Relaxed structures from a DFT study of the reaction O-SiH3* + H2O → O-SiH2(OH)* + H2 (co-reactant's ligand exchange; following O-H* + SiH3(NiPr2) → O-SiH3* + HNiPr2; the grafted Si is bonded to one O of the surface) on α-cristobalite SiO2(101) with 4.9 single silanols per nm²

They can include metastable forms and reference structures, such as a clean host or a free molecule. Learned potentials proposed many of the starting structures, and made any amorphous part.

A slab (H18O65Si33), relaxed in r2SCAN+rVV10 with the first 40 atoms held:
116
Lattice="12.8567 0 0 -2.0524 12.6918 0 0 0 25" pbc="T T F"
H 7.08 2.814 6
H 3.353 5.987 6
H -0.375 9.16 6
H 8.755 12.333 6
H 1.73 0.184 6.474
H 10.859 3.357 6.474
H 7.132 6.53 6.474
H 3.405 9.703 6.474
O 5.86 1.102 7.332
O 2.133 4.275 7.332
O 11.262 7.448 7.332
O 7.535 10.621 7.332
Si 6.589 2.542 7.355
Si 2.862 5.715 7.355
Si -0.866 8.888 7.355
Si 8.264 12.061 7.355
Si 2.254 0.295 7.843
O 9.267 0.518 7.774
Si 11.383 3.467 7.843
O 5.539 3.691 7.774
Si 7.656 6.64 7.843
O 1.812 6.864 7.774
Si 3.929 9.813 7.843
O 10.941 10.037 7.774
O 0 2.816 7.898
O 9.129 5.989 7.898
O 5.402 9.162 7.898
O 1.675 12.335 7.898
Si 5.232 0.017 8.345
O 2.383 1.84 8.29
Si 1.505 3.19 8.345
O 11.512 5.013 8.29
Si 10.634 6.363 8.345
O 7.785 8.186 8.29
Si 6.907 9.536 8.345
O 4.058 11.358 8.29
O 7.806 2.577 8.414
O 4.078 5.75 8.414
O 0.351 8.923 8.414
O 9.481 12.096 8.414
Si 10.773 11.237 8.848
Si 9.109 1.72 8.851
O 10.409 2.677 8.864
Si 5.379 4.893 8.854
O 6.681 5.849 8.863
Si 1.65 8.064 8.855
O 2.951 9.022 8.864
O -0.772 12.184 8.867
O 5.229 0.621 9.844
O 1.541 3.827 9.824
O 10.676 7.011 9.818
O 6.927 10.183 9.823
O 10.503 10.663 10.331
O 8.942 1.151 10.355
O 5.201 4.327 10.356
O 1.466 7.489 10.354
O 0.168 2.102 11.239
O 9.241 5.312 11.203
O 5.487 8.507 11.227
Si 4.615 0.408 11.32
Si 0.898 3.549 11.272
Si 10.013 6.734 11.256
Si 6.282 9.917 11.271
O 1.781 11.683 11.376
O -0.16 4.723 11.614
O 8.977 7.921 11.601
O 3.616 1.623 11.673
O 5.268 11.116 11.651
Si 11.053 10.81 11.843
Si 9.453 1.359 11.88
Si 5.698 4.538 11.885
Si 1.943 7.668 11.893
O -0.335 10.15 11.915
O 10.924 0.746 12.112
O 7.171 3.922 12.114
O 3.427 7.078 12.119
O 9.555 2.92 12.273
O 5.819 6.105 12.265
O 2.036 9.226 12.312
O -1.639 12.359 12.273
O 5.823 0.449 12.4
Si 12.48 1.073 12.375
O 2.055 3.603 12.397
Si 8.717 4.296 12.358
O 11.174 6.744 12.381
Si 4.967 7.472 12.368
O 7.452 9.922 12.386
Si 1.152 10.574 12.374
Si -0.375 5.864 12.746
O 8.413 0.57 12.833
Si 3.384 2.771 12.802
O 4.658 3.767 12.849
O 0.908 6.845 12.827
Si 8.758 9.04 12.751
O 10.043 10.021 12.834
Si 5.087 12.277 12.761
O -0.15 1.753 13.838
O 8.936 5.013 13.808
O 5.172 8.177 13.825
O 1.118 11.156 13.867
H 0.752 1.718 14.188
O 3.043 2.133 14.247
H 9.835 4.958 14.163
O -0.738 5.163 14.171
H 6.071 8.139 14.181
O 8.405 8.313 14.164
O 4.823 11.629 14.237
H -0.353 4.298 14.349
H 8.717 7.408 14.281
H 4.936 10.676 14.334
H 3.696 1.553 14.687
H 3.414 12.609 15.144
O 4.563 0.143 15.423
Si 1.485 11.55 15.399
H 2.108 10.381 16.054
H 0.256 12.006 16.071

A slab (H18O65Si33), relaxed in r2SCAN+rVV10 with the first 40 atoms held:
116
Lattice="12.8567 0 0 -2.0524 12.6918 0 0 0 25" pbc="T T F"
H 7.08 2.814 6
H 3.353 5.987 6
H -0.375 9.16 6
H 8.755 12.333 6
H 1.73 0.184 6.474
H 10.859 3.357 6.474
H 7.132 6.53 6.474
H 3.405 9.703 6.474
O 5.86 1.102 7.332
O 2.133 4.275 7.332
O 11.262 7.448 7.332
O 7.535 10.621 7.332
Si 6.589 2.542 7.355
Si 2.862 5.715 7.355
Si -0.866 8.888 7.355
Si 8.264 12.061 7.355
Si 2.254 0.295 7.843
O 9.267 0.518 7.774
Si 11.383 3.467 7.843
O 5.539 3.691 7.774
Si 7.656 6.64 7.843
O 1.812 6.864 7.774
Si 3.929 9.813 7.843
O 10.941 10.037 7.774
O 0 2.816 7.898
O 9.129 5.989 7.898
O 5.402 9.162 7.898
O 1.675 12.335 7.898
Si 5.232 0.017 8.345
O 2.383 1.84 8.29
Si 1.505 3.19 8.345
O 11.512 5.013 8.29
Si 10.634 6.363 8.345
O 7.785 8.186 8.29
Si 6.907 9.536 8.345
O 4.058 11.358 8.29
O 7.806 2.577 8.414
O 4.078 5.75 8.414
O 0.351 8.923 8.414
O 9.481 12.096 8.414
Si 5.383 4.896 8.843
Si 10.773 11.236 8.847
Si 9.104 1.718 8.85
O 10.409 2.672 8.863
O 6.681 5.852 8.863
Si 1.65 8.066 8.856
O 2.952 9.021 8.864
O -0.774 12.186 8.867
O 1.547 3.792 9.844
O 10.685 7.017 9.816
O 6.941 10.19 9.817
O 5.225 0.614 9.852
O 8.887 1.149 10.342
O 5.222 4.321 10.343
O 10.514 10.646 10.325
O 1.465 7.495 10.358
O 9.309 5.28 11.199
O 5.476 8.526 11.204
Si 4.641 0.382 11.341
O 0.148 2.095 11.287
Si 0.912 3.517 11.301
Si 10.042 6.721 11.259
Si 6.284 9.929 11.262
O 1.777 11.674 11.377
O -0.114 4.715 11.644
O 8.98 7.878 11.618
O 5.28 11.132 11.63
O 3.645 1.604 11.721
Si 5.759 4.571 11.848
Si 11.051 10.784 11.841
Si 9.44 1.322 11.855
Si 1.96 7.671 11.892
O -0.334 10.131 11.935
O 10.903 0.661 11.983
O 7.217 3.933 12.092
O 3.443 7.066 12.093
O 5.868 6.136 12.215
O 9.593 2.88 12.258
Si 8.773 4.265 12.349
Si 4.98 7.48 12.342
O 2.05 9.227 12.321
O -1.649 12.331 12.282
O 5.832 0.407 12.429
Si 12.427 1.026 12.37
O 2.079 3.548 12.43
O 11.21 6.745 12.378
O 7.454 9.897 12.375
Si 1.155 10.57 12.384
O 8.414 0.571 12.844
Si 3.463 2.804 12.786
O 4.709 3.824 12.822
Si -0.344 5.866 12.761
O 0.939 6.847 12.841
Si 8.753 9.015 12.751
O 10.041 9.99 12.824
Si 5.108 12.245 12.8
O 12.574 1.672 13.847
O 8.984 4.969 13.805
O 5.158 8.16 13.81
O 1.162 11.17 13.881
H 9.883 4.925 14.16
O -0.715 5.174 14.188
H 6.061 8.2 14.156
O 8.396 8.306 14.172
O 3.35 2.232 14.322
H 8.717 7.407 14.305
H 4.736 10.623 14.291
O 4.97 11.556 14.253
H -0.318 4.317 14.381
H 0.278 1.154 14.46
H 4.126 2.396 14.864
H 2.332 1.012 14.954
O 1.69 0.302 15.168
H -0.954 10.576 15.189
Si 0.226 11.464 15.191
H 1.091 11.256 16.37

A slab (H18O65Si33), relaxed in r2SCAN+rVV10 with the first 40 atoms held:
116
Lattice="12.8567 0 0 -2.0524 12.6918 0 0 0 25" pbc="T T F"
H 7.08 2.814 6
H 3.353 5.987 6
H -0.375 9.16 6
H 8.755 12.333 6
H 1.73 0.184 6.474
H 10.859 3.357 6.474
H 7.132 6.53 6.474
H 3.405 9.703 6.474
O 5.86 1.102 7.332
O 2.133 4.275 7.332
O 11.262 7.448 7.332
O 7.535 10.621 7.332
Si 6.589 2.542 7.355
Si 2.862 5.715 7.355
Si -0.866 8.888 7.355
Si 8.264 12.061 7.355
Si 2.254 0.295 7.843
O 9.267 0.518 7.774
Si 11.383 3.467 7.843
O 5.539 3.691 7.774
Si 7.656 6.64 7.843
O 1.812 6.864 7.774
Si 3.929 9.813 7.843
O 10.941 10.037 7.774
O 0 2.816 7.898
O 9.129 5.989 7.898
O 5.402 9.162 7.898
O 1.675 12.335 7.898
Si 5.232 0.017 8.345
O 2.383 1.84 8.29
Si 1.505 3.19 8.345
O 11.512 5.013 8.29
Si 10.634 6.363 8.345
O 7.785 8.186 8.29
Si 6.907 9.536 8.345
O 4.058 11.358 8.29
O 7.806 2.577 8.414
O 4.078 5.75 8.414
O 0.351 8.923 8.414
O 9.481 12.096 8.414
Si 9.11 1.722 8.847
Si 1.647 8.063 8.847
O 10.409 2.68 8.861
Si 5.379 4.893 8.852
O 6.679 5.85 8.863
O 2.951 9.018 8.867
Si 10.776 11.237 8.851
O -0.772 12.187 8.866
O 1.545 3.837 9.82
O 10.682 7.02 9.814
O 6.893 10.167 9.834
O 5.25 0.607 9.851
O 8.95 1.153 10.345
O 1.43 7.459 10.329
O 10.54 10.67 10.344
O 5.201 4.318 10.351
O 0.172 2.105 11.222
O 9.202 5.358 11.187
Si 10.005 6.762 11.248
Si 4.635 0.394 11.328
Si 0.895 3.552 11.262
O 5.457 8.555 11.324
Si 6.27 9.963 11.309
O 1.767 11.684 11.368
O 3.63 1.621 11.648
O -0.167 4.719 11.607
O 8.993 7.966 11.587
O 5.29 11.182 11.694
Si 9.456 1.398 11.864
Si 5.703 4.534 11.877
Si 1.923 7.627 11.857
Si 11.064 10.83 11.867
O -0.324 10.173 11.994
O 10.921 0.765 12.105
O 7.175 3.921 12.111
O 3.401 7.014 12.056
O 9.594 2.971 12.211
O 5.817 6.107 12.24
Si 8.719 4.318 12.338
O 2.049 9.189 12.259
O -1.636 12.383 12.287
Si 12.473 1.092 12.368
O 2.058 3.606 12.384
O 11.163 6.741 12.377
Si 4.922 7.441 12.366
O 7.463 9.946 12.396
Si 1.193 10.559 12.371
O 5.79 0.418 12.455
Si -0.392 5.854 12.742
O 8.395 0.682 12.827
Si 3.389 2.77 12.764
O 4.659 3.766 12.843
O 0.894 6.835 12.822
Si 8.764 9.064 12.759
O 10.047 10.048 12.85
Si 5.114 12.327 12.847
O -0.16 1.799 13.821
O 8.936 5.023 13.794
O 4.982 8.034 13.892
O 1.328 11.076 13.903
H 0.738 1.748 14.178
O 3.027 2.111 14.21
H 9.833 4.964 14.154
O -0.747 5.143 14.163
H 8.705 7.395 14.249
O 8.429 8.314 14.161
H -0.41 4.251 14.304
H 5.858 8.224 14.251
O 5.083 11.756 14.339
H 3.63 1.459 14.574
H 4.437 11.094 14.651
H 3.728 9.097 14.753
O 3.361 9.872 15.216
Si 1.762 10.224 15.245
H 0.961 8.983 15.315
H 1.554 11.122 16.393

A slab (H18O65Si33), relaxed in r2SCAN+rVV10 with the first 40 atoms held:
116
Lattice="12.8567 0 0 -2.0524 12.6918 0 0 0 25" pbc="T T F"
H 7.08 2.814 6
H 3.353 5.987 6
H -0.375 9.16 6
H 8.755 12.333 6
H 1.73 0.184 6.474
H 10.859 3.357 6.474
H 7.132 6.53 6.474
H 3.405 9.703 6.474
O 5.86 1.102 7.332
O 2.133 4.275 7.332
O 11.262 7.448 7.332
O 7.535 10.621 7.332
Si 6.589 2.542 7.355
Si 2.862 5.715 7.355
Si -0.866 8.888 7.355
Si 8.264 12.061 7.355
Si 2.254 0.294 7.843
O 9.266 0.518 7.774
Si 11.383 3.467 7.843
O 5.539 3.691 7.774
Si 7.656 6.64 7.843
O 1.812 6.864 7.774
Si 3.929 9.813 7.843
O 10.942 10.037 7.774
O 0 2.816 7.898
O 9.129 5.989 7.898
O 5.402 9.162 7.898
O 1.675 12.335 7.898
Si 5.232 0.017 8.345
O 2.383 1.84 8.29
Si 1.505 3.19 8.345
O 11.512 5.013 8.29
Si 10.634 6.363 8.345
O 7.785 8.186 8.29
Si 6.907 9.536 8.345
O 4.058 11.358 8.29
O 7.806 2.577 8.414
O 4.078 5.75 8.414
O 0.351 8.923 8.414
O 9.48 12.096 8.414
Si 10.773 11.237 8.846
Si 9.109 1.72 8.851
O 10.408 2.677 8.864
Si 5.378 4.892 8.854
O 6.68 5.848 8.863
Si 1.65 8.064 8.854
O 2.951 9.022 8.864
O -0.773 12.185 8.867
O 5.234 0.628 9.841
O 1.537 3.829 9.825
O 10.671 7.01 9.82
O 6.928 10.185 9.823
O 10.508 10.654 10.326
O 8.943 1.142 10.35
O 5.202 4.322 10.355
O 1.47 7.489 10.354
O 9.246 5.316 11.218
O 5.506 8.504 11.237
Si 4.621 0.412 11.317
O 0.168 2.115 11.254
Si 0.903 3.558 11.28
Si 10.016 6.739 11.263
Si 6.29 9.919 11.275
O 1.792 11.685 11.366
O -0.147 4.736 11.63
O 8.984 7.927 11.615
O 3.618 1.622 11.676
O 5.271 11.112 11.659
Si 11.07 10.809 11.833
Si 9.464 1.349 11.871
Si 5.708 4.528 11.882
Si 1.959 7.673 11.888
O -0.319 10.145 11.905
O 10.934 0.731 12.099
O 7.181 3.907 12.102
O 3.44 7.076 12.109
O -1.617 12.361 12.247
O 9.572 2.912 12.253
O 5.832 6.094 12.26
O 2.058 9.231 12.304
O 5.83 0.455 12.396
Si 12.487 1.065 12.373
O 2.066 3.61 12.399
Si 8.725 4.282 12.358
O 11.182 6.754 12.385
Si 4.982 7.461 12.369
O 7.465 9.936 12.387
Si 1.166 10.574 12.364
O 8.424 0.568 12.83
Si 3.391 2.77 12.805
Si -0.362 5.885 12.754
O 0.923 6.862 12.831
Si 8.771 9.057 12.755
O 10.062 10.03 12.832
Si 5.092 12.282 12.76
O 4.672 3.758 12.851
O 8.937 4.969 13.821
O 5.182 8.152 13.833
O -0.153 1.711 13.85
O 1.127 11.16 13.857
H 0.75 1.687 14.197
O 3.046 2.135 14.25
H 9.831 4.903 14.183
O -0.727 5.21 14.19
H 6.077 8.101 14.196
O 8.412 8.356 14.179
O 4.814 11.649 14.24
H 8.8 7.493 14.36
H 4.995 10.713 14.375
H -0.247 4.418 14.45
H 3.689 1.545 14.691
H 3.416 12.64 15.152
O 4.559 0.142 15.432
Si 1.536 11.506 15.39
H 2.237 10.342 15.973
H 0.313 11.877 16.122

A slab (H18O65Si33), relaxed in r2SCAN+rVV10 with the first 40 atoms held:
116
Lattice="12.8567 0 0 -2.0524 12.6918 0 0 0 25" pbc="T T F"
H 7.08 2.814 6
H 3.353 5.987 6
H -0.375 9.16 6
H 8.755 12.333 6
H 1.73 0.184 6.474
H 10.859 3.357 6.474
H 7.132 6.53 6.474
H 3.405 9.703 6.474
O 5.86 1.102 7.332
O 2.133 4.275 7.332
O 11.262 7.448 7.332
O 7.535 10.621 7.332
Si 6.589 2.542 7.355
Si 2.862 5.715 7.355
Si -0.866 8.888 7.355
Si 8.264 12.061 7.355
Si 2.254 0.295 7.843
O 9.267 0.518 7.774
Si 11.383 3.467 7.843
O 5.539 3.691 7.774
Si 7.656 6.64 7.843
O 1.812 6.864 7.774
Si 3.929 9.813 7.843
O 10.941 10.037 7.774
O 0 2.816 7.898
O 9.129 5.989 7.898
O 5.402 9.162 7.898
O 1.675 12.335 7.898
Si 5.232 0.017 8.345
O 2.383 1.84 8.29
Si 1.505 3.19 8.345
O 11.512 5.013 8.29
Si 10.634 6.363 8.345
O 7.785 8.186 8.29
Si 6.907 9.536 8.345
O 4.058 11.358 8.29
O 7.806 2.577 8.414
O 4.078 5.75 8.414
O 0.351 8.923 8.414
O 9.481 12.096 8.414
Si 9.11 1.722 8.847
Si 1.647 8.063 8.846
O 10.408 2.68 8.861
Si 5.379 4.893 8.851
O 6.679 5.85 8.863
O 2.951 9.018 8.867
Si 10.776 11.237 8.851
O -0.772 12.187 8.865
O 1.544 3.836 9.821
O 10.682 7.021 9.814
O 6.894 10.17 9.832
O 5.248 0.607 9.851
O 8.948 1.15 10.344
O 1.434 7.456 10.328
O 10.541 10.666 10.343
O 5.203 4.317 10.351
O 0.177 2.105 11.227
O 9.214 5.355 11.192
Si 4.64 0.399 11.332
Si 0.9 3.552 11.266
Si 10.011 6.761 11.251
O 5.469 8.555 11.323
Si 6.275 9.965 11.309
O 1.772 11.689 11.379
O -0.16 4.719 11.615
O 8.997 7.962 11.595
O 3.636 1.626 11.655
O 5.292 11.18 11.698
Si 9.463 1.391 11.861
Si 5.714 4.534 11.873
Si 1.934 7.627 11.852
Si 11.073 10.825 11.862
O 3.412 7.011 12.049
O -0.316 10.166 11.984
O 10.928 0.755 12.093
O 7.184 3.916 12.103
O 9.603 2.963 12.208
O 5.831 6.106 12.235
O 2.062 9.189 12.25
Si 8.728 4.311 12.337
O -1.625 12.378 12.28
Si 12.478 1.084 12.366
O 2.064 3.605 12.387
O 11.172 6.745 12.378
Si 4.933 7.439 12.363
O 7.473 9.953 12.391
Si 1.199 10.554 12.371
O 5.801 0.425 12.452
Si -0.382 5.86 12.745
O 8.407 0.675 12.828
Si 3.398 2.777 12.769
O 4.67 3.771 12.845
O 0.906 6.838 12.821
Si 8.769 9.067 12.759
O 10.058 10.045 12.849
Si 5.119 12.327 12.848
O -0.164 1.78 13.825
O 8.94 5.006 13.797
O 4.991 8.028 13.89
O 1.325 11.055 13.909
H 0.726 1.712 14.196
O 3.044 2.13 14.221
H 9.833 4.944 14.162
O -0.738 5.16 14.171
H 5.868 8.216 14.25
O 8.423 8.329 14.165
H -0.372 4.284 14.336
H 8.724 7.42 14.275
O 5.081 11.761 14.342
H 3.694 1.558 14.636
H 4.439 11.095 14.652
H 3.739 9.09 14.752
O 3.366 9.861 15.216
Si 1.764 10.198 15.244
H 0.976 8.948 15.302
H 1.544 11.083 16.399
